Relaxed structures from a DFT study of H2S adsorbed on fluorinated rutile SnO2(110), with 4.7 terminal F and 4.7 bridging F per nm²

They can include metastable forms and reference structures, such as a clean host or a free molecule. Learned potentials proposed many of the starting structures, and made any amorphous part.

A slab (F24H2O84SSn48), relaxed in r2SCAN+rVV10 with the first 78 atoms held:
159
Lattice="11.7086 0 0 4.0184 10.9974 0 0 0 31" pbc="T T F"
F 2.622 1.834 5.001
F 5.241 3.667 5.001
F 7.865 5.499 5.001
F 10.487 7.33 5.001
F 13.108 9.16 5.001
F 4.019 10.996 5
F 7.162 0.92 5.77
F 9.783 2.751 5.77
F 12.404 4.586 5.769
F 3.317 6.419 5.77
F 5.939 8.251 5.77
F 8.559 10.085 5.769
Sn 11.705 0.003 6.897
Sn 2.618 1.837 6.897
Sn 5.239 3.67 6.898
Sn 7.86 5.502 6.898
Sn 10.481 7.336 6.897
Sn 13.102 9.168 6.897
O 9.626 0.186 7.003
O 4.697 1.655 7.011
O 12.247 2.019 7.004
O 7.318 3.487 7.01
O 3.159 3.853 7.006
O 9.939 5.321 7.011
O 5.781 5.686 7.006
O 12.559 7.154 7.012
O 8.402 7.519 7.005
O 3.473 8.987 7.01
O 11.023 9.352 7.005
O 6.094 10.82 7.011
Sn 5.851 0.004 7.1
Sn 8.472 1.837 7.101
Sn 11.093 3.67 7.098
Sn 13.714 5.503 7.1
Sn 4.627 7.336 7.1
Sn 7.248 9.169 7.099
O 7.161 0.921 8.353
O 9.782 2.755 8.352
O 12.402 4.587 8.352
O 3.316 6.42 8.352
O 5.937 8.254 8.352
O 8.558 10.087 8.352
O 11.704 0.006 8.982
O 2.617 1.838 8.983
O 5.239 3.671 8.984
O 7.86 5.503 8.984
O 10.481 7.336 8.983
O 13.102 9.17 8.983
Sn 1.308 0.92 10.277
Sn 3.929 2.753 10.277
Sn 6.55 4.586 10.278
Sn 9.171 6.419 10.278
Sn 11.792 8.252 10.277
Sn 14.413 10.085 10.277
O 9.217 0.771 10.363
Sn 7.162 0.921 10.416
O 5.106 1.071 10.364
O 11.839 2.604 10.364
Sn 9.783 2.753 10.415
O 7.727 2.903 10.363
O 2.751 4.437 10.364
Sn 12.404 4.586 10.414
O 10.348 4.736 10.364
O 5.373 6.27 10.362
Sn 3.317 6.42 10.415
O 12.969 6.569 10.362
O 7.994 8.103 10.363
Sn 5.938 8.252 10.415
O 3.882 8.402 10.363
O 10.614 9.936 10.362
Sn 8.559 10.085 10.415
O 6.503 10.235 10.362
O 11.706 0.004 11.594
O 2.618 1.837 11.595
O 5.239 3.671 11.595
O 7.86 5.504 11.595
O 10.482 7.336 11.595
O 13.102 9.169 11.594
O 7.159 0.921 12.454
O 9.783 2.756 12.453
O 12.405 4.588 12.454
O 3.316 6.419 12.455
O 5.939 8.253 12.455
O 8.557 10.085 12.455
Sn 11.702 0.003 13.637
Sn 2.618 1.838 13.627
Sn 5.239 3.671 13.632
Sn 7.86 5.503 13.632
Sn 10.48 7.336 13.628
Sn 13.106 9.172 13.638
O 9.648 0.157 13.678
O 4.675 1.688 13.687
O 12.27 1.985 13.693
O 7.295 3.521 13.687
O 3.184 3.821 13.687
O 9.916 5.353 13.687
O 5.805 5.652 13.689
O 12.537 7.189 13.698
O 8.424 7.485 13.687
O 3.451 9.018 13.681
O 11.049 9.318 13.694
O 6.069 10.853 13.698
Sn 5.851 0.004 13.77
Sn 8.472 1.838 13.765
Sn 11.094 3.67 13.769
Sn 13.715 5.505 13.773
Sn 4.627 7.336 13.771
Sn 7.247 9.169 13.774
O 7.165 0.923 15.066
O 9.78 2.752 15.065
O 12.404 4.583 15.066
O 3.319 6.421 15.07
O 5.935 8.251 15.07
O 8.562 10.084 15.067
O 2.625 1.846 15.69
O 5.242 3.669 15.698
O 7.86 5.5 15.699
O 10.471 7.332 15.69
O 13.116 9.187 15.707
O 15.703 10.996 15.707
Sn 1.314 0.922 16.921
Sn 6.548 4.59 16.949
Sn 11.79 8.247 16.921
O 11.858 2.573 17.044
Sn 3.93 2.757 16.951
O 10.323 4.769 17.05
Sn 9.168 6.419 16.951
O 12.944 6.593 17.032
O 10.638 9.907 17.044
Sn 14.411 10.089 17.008
O 6.489 10.267 17.033
O 9.237 0.744 17.083
Sn 7.157 0.922 17.144
O 5.084 1.105 17.05
Sn 9.783 2.759 17.144
O 7.704 2.936 17.06
O 2.776 4.404 17.05
O 5.394 6.24 17.054
O 8.016 8.068 17.051
O 3.857 8.438 17.069
Sn 12.406 4.585 17.15
Sn 3.314 6.422 17.155
Sn 5.937 8.256 17.155
Sn 8.56 10.083 17.151
F 0.054 0.024 18.285
F 2.617 1.836 18.271
F 5.243 3.671 18.284
F 7.859 5.5 18.285
F 10.483 7.337 18.271
F 13.066 9.122 18.285
F 7.144 0.923 19.057
F 9.786 2.773 19.056
F 12.396 4.576 19.051
F 3.302 6.418 19.055
F 5.945 8.265 19.055
F 8.572 10.089 19.052
H 10.101 1.159 20.435
H 8.545 0.036 20.453
S 13.879 10.853 20.68

A slab (F24H2O84SSn48), relaxed in r2SCAN+rVV10 with the first 78 atoms held:
159
Lattice="11.7086 0 0 4.0184 10.9974 0 0 0 31" pbc="T T F"
F 2.622 1.834 5.001
F 5.241 3.667 5.001
F 7.865 5.499 5.001
F 10.487 7.33 5.001
F 13.108 9.16 5.001
F 4.019 10.996 5
F 7.162 0.92 5.77
F 9.783 2.751 5.77
F 12.404 4.586 5.769
F 3.317 6.419 5.77
F 5.939 8.251 5.77
F 8.559 10.085 5.769
Sn 11.705 0.003 6.897
Sn 2.618 1.837 6.897
Sn 5.239 3.67 6.898
Sn 7.86 5.502 6.898
Sn 10.481 7.336 6.897
Sn 13.102 9.168 6.897
O 9.626 0.186 7.003
O 4.697 1.655 7.011
O 12.247 2.019 7.004
O 7.318 3.487 7.01
O 3.159 3.853 7.006
O 9.939 5.321 7.011
O 5.781 5.686 7.006
O 12.559 7.154 7.012
O 8.402 7.519 7.005
O 3.473 8.987 7.01
O 11.023 9.352 7.005
O 6.094 10.82 7.011
Sn 5.851 0.004 7.1
Sn 8.472 1.837 7.101
Sn 11.093 3.67 7.098
Sn 13.714 5.503 7.1
Sn 4.627 7.336 7.1
Sn 7.248 9.169 7.099
O 7.161 0.921 8.353
O 9.782 2.755 8.352
O 12.402 4.587 8.352
O 3.316 6.42 8.352
O 5.937 8.254 8.352
O 8.558 10.087 8.352
O 11.704 0.006 8.982
O 2.617 1.838 8.983
O 5.239 3.671 8.984
O 7.86 5.503 8.984
O 10.481 7.336 8.983
O 13.102 9.17 8.983
Sn 1.308 0.92 10.277
Sn 3.929 2.753 10.277
Sn 6.55 4.586 10.278
Sn 9.171 6.419 10.278
Sn 11.792 8.252 10.277
Sn 14.413 10.085 10.277
O 9.217 0.771 10.363
Sn 7.162 0.921 10.416
O 5.106 1.071 10.364
O 11.839 2.604 10.364
Sn 9.783 2.753 10.415
O 7.727 2.903 10.363
O 2.751 4.437 10.364
Sn 12.404 4.586 10.414
O 10.348 4.736 10.364
O 5.373 6.27 10.362
Sn 3.317 6.42 10.415
O 12.969 6.569 10.362
O 7.994 8.103 10.363
Sn 5.938 8.252 10.415
O 3.882 8.402 10.363
O 10.614 9.936 10.362
Sn 8.559 10.085 10.415
O 6.503 10.235 10.362
O 11.706 0.004 11.594
O 2.618 1.837 11.595
O 5.239 3.671 11.595
O 7.86 5.504 11.595
O 10.482 7.336 11.595
O 13.102 9.169 11.594
O 7.161 0.918 12.455
O 9.784 2.753 12.453
O 12.406 4.587 12.454
O 3.316 6.419 12.455
O 5.939 8.253 12.455
O 8.559 10.084 12.455
Sn 11.706 0.004 13.631
Sn 2.618 1.836 13.628
Sn 5.242 3.672 13.636
Sn 7.858 5.501 13.637
Sn 10.483 7.336 13.629
Sn 13.103 9.169 13.631
O 9.65 0.153 13.688
O 4.674 1.689 13.691
O 12.27 1.986 13.687
O 7.297 3.519 13.68
O 3.185 3.819 13.696
O 9.915 5.354 13.692
O 5.804 5.654 13.683
O 12.539 7.187 13.686
O 8.426 7.484 13.696
O 3.45 9.02 13.688
O 11.047 9.319 13.688
O 6.071 10.851 13.687
Sn 5.851 0.005 13.771
Sn 8.472 1.836 13.766
Sn 11.094 3.671 13.767
Sn 13.716 5.503 13.773
Sn 4.627 7.336 13.771
Sn 7.248 9.168 13.773
O 7.163 0.923 15.068
O 9.782 2.752 15.063
O 12.4 4.589 15.066
O 3.318 6.422 15.069
O 5.936 8.252 15.07
O 8.559 10.088 15.068
O 11.704 0.004 15.697
O 2.613 1.829 15.691
O 5.257 3.673 15.704
O 7.85 5.489 15.705
O 10.49 7.339 15.692
O 13.103 9.17 15.698
Sn 3.923 2.753 16.927
Sn 9.173 6.423 16.926
Sn 14.415 10.082 16.947
Sn 1.306 0.918 16.95
O 5.085 1.101 17.046
O 11.861 2.569 17.048
O 2.765 4.405 17.033
Sn 6.551 4.583 16.996
O 10.324 4.764 17.048
O 8.019 8.076 17.034
Sn 11.795 8.254 16.952
O 9.241 0.739 17.054
Sn 9.788 2.751 17.141
O 7.711 2.935 17.073
Sn 12.403 4.588 17.15
O 5.397 6.235 17.062
O 12.947 6.604 17.052
O 3.861 8.432 17.055
O 10.642 9.905 17.057
O 6.478 10.267 17.054
Sn 7.161 0.919 17.15
Sn 3.317 6.416 17.154
Sn 5.941 8.25 17.154
Sn 8.558 10.087 17.152
F 11.702 0.004 18.283
F 2.617 1.838 18.272
F 5.187 3.661 18.277
F 7.889 5.541 18.287
F 10.48 7.334 18.274
F 13.106 9.172 18.284
F 7.174 0.949 19.057
F 9.805 2.736 19.055
F 12.391 4.583 19.051
F 3.315 6.407 19.054
F 5.956 8.24 19.055
F 8.567 10.085 19.053
H 8.216 3.089 20.33
S 7.072 3.69 20.715
H 7.711 4.825 21.048

A slab (F24H2O84SSn48), relaxed in r2SCAN+rVV10 with the first 78 atoms held:
159
Lattice="11.7086 0 0 4.0184 10.9974 0 0 0 31" pbc="T T F"
F 2.622 1.834 5.001
F 5.241 3.667 5.001
F 7.865 5.499 5.001
F 10.487 7.33 5.001
F 13.108 9.16 5.001
F 4.019 10.996 5
F 7.162 0.92 5.77
F 9.783 2.751 5.77
F 12.404 4.586 5.769
F 3.317 6.419 5.77
F 5.939 8.251 5.77
F 8.559 10.085 5.769
Sn 11.705 0.003 6.897
Sn 2.618 1.837 6.897
Sn 5.239 3.67 6.898
Sn 7.86 5.502 6.898
Sn 10.481 7.336 6.897
Sn 13.102 9.168 6.897
O 9.626 0.186 7.003
O 4.697 1.655 7.011
O 12.247 2.019 7.004
O 7.318 3.487 7.01
O 3.159 3.853 7.006
O 9.939 5.321 7.011
O 5.781 5.686 7.006
O 12.559 7.154 7.012
O 8.402 7.519 7.005
O 3.473 8.987 7.01
O 11.023 9.352 7.005
O 6.094 10.82 7.011
Sn 5.851 0.004 7.1
Sn 8.472 1.837 7.101
Sn 11.093 3.67 7.098
Sn 13.714 5.503 7.1
Sn 4.627 7.336 7.1
Sn 7.248 9.169 7.099
O 7.161 0.921 8.353
O 9.782 2.755 8.352
O 12.402 4.587 8.352
O 3.316 6.42 8.352
O 5.937 8.254 8.352
O 8.558 10.087 8.352
O 11.704 0.006 8.982
O 2.617 1.838 8.983
O 5.239 3.671 8.984
O 7.86 5.503 8.984
O 10.481 7.336 8.983
O 13.102 9.17 8.983
Sn 1.308 0.92 10.277
Sn 3.929 2.753 10.277
Sn 6.55 4.586 10.278
Sn 9.171 6.419 10.278
Sn 11.792 8.252 10.277
Sn 14.413 10.085 10.277
O 9.217 0.771 10.363
Sn 7.162 0.921 10.416
O 5.106 1.071 10.364
O 11.839 2.604 10.364
Sn 9.783 2.753 10.415
O 7.727 2.903 10.363
O 2.751 4.437 10.364
Sn 12.404 4.586 10.414
O 10.348 4.736 10.364
O 5.373 6.27 10.362
Sn 3.317 6.42 10.415
O 12.969 6.569 10.362
O 7.994 8.103 10.363
Sn 5.938 8.252 10.415
O 3.882 8.402 10.363
O 10.614 9.936 10.362
Sn 8.559 10.085 10.415
O 6.503 10.235 10.362
O 11.706 0.004 11.594
O 2.618 1.837 11.595
O 5.239 3.671 11.595
O 7.86 5.504 11.595
O 10.482 7.336 11.595
O 13.102 9.169 11.594
O 7.16 0.921 12.454
O 9.784 2.756 12.454
O 12.405 4.588 12.454
O 3.316 6.419 12.455
O 5.939 8.253 12.455
O 8.557 10.085 12.455
Sn 11.701 0.002 13.638
Sn 2.619 1.838 13.627
Sn 5.239 3.671 13.632
Sn 7.86 5.503 13.632
Sn 10.48 7.336 13.628
Sn 13.106 9.172 13.638
O 9.647 0.157 13.678
O 4.675 1.688 13.687
O 12.27 1.985 13.694
O 7.295 3.521 13.687
O 3.184 3.821 13.687
O 9.916 5.353 13.687
O 5.805 5.652 13.689
O 12.537 7.189 13.698
O 8.424 7.485 13.687
O 3.451 9.018 13.681
O 11.049 9.318 13.694
O 6.069 10.853 13.698
Sn 5.851 0.004 13.769
Sn 8.472 1.838 13.765
Sn 11.094 3.67 13.77
Sn 13.715 5.504 13.773
Sn 4.627 7.336 13.771
Sn 7.247 9.169 13.774
O 7.164 0.923 15.065
O 9.78 2.752 15.066
O 12.404 4.584 15.066
O 3.319 6.421 15.07
O 5.935 8.251 15.07
O 8.562 10.084 15.066
O 2.626 1.846 15.689
O 5.242 3.669 15.698
O 7.86 5.5 15.699
O 10.471 7.332 15.69
O 13.116 9.187 15.708
O 15.702 10.996 15.707
Sn 1.314 0.922 16.92
Sn 6.548 4.59 16.949
Sn 11.789 8.247 16.921
O 5.084 1.105 17.049
O 11.858 2.572 17.043
Sn 3.93 2.757 16.951
Sn 9.168 6.419 16.951
O 12.944 6.593 17.033
O 10.638 9.907 17.044
Sn 14.411 10.089 17.01
O 6.489 10.267 17.031
O 9.235 0.743 17.083
Sn 7.156 0.923 17.142
Sn 9.784 2.759 17.145
O 7.704 2.935 17.059
O 2.776 4.404 17.05
O 10.323 4.769 17.051
O 5.394 6.24 17.054
O 8.016 8.068 17.051
O 3.856 8.438 17.069
Sn 12.406 4.585 17.151
Sn 3.314 6.422 17.155
Sn 5.937 8.256 17.155
Sn 8.56 10.083 17.151
F 0.056 0.023 18.284
F 2.617 1.836 18.27
F 5.243 3.671 18.285
F 7.859 5.5 18.285
F 10.483 7.337 18.271
F 13.064 9.123 18.285
F 7.139 0.924 19.056
F 9.786 2.763 19.056
F 12.397 4.574 19.052
F 3.303 6.417 19.055
F 5.944 8.267 19.055
F 8.57 10.09 19.051
H 8.591 0.183 20.359
H 10.262 1.121 20.526
S 13.879 10.842 20.666
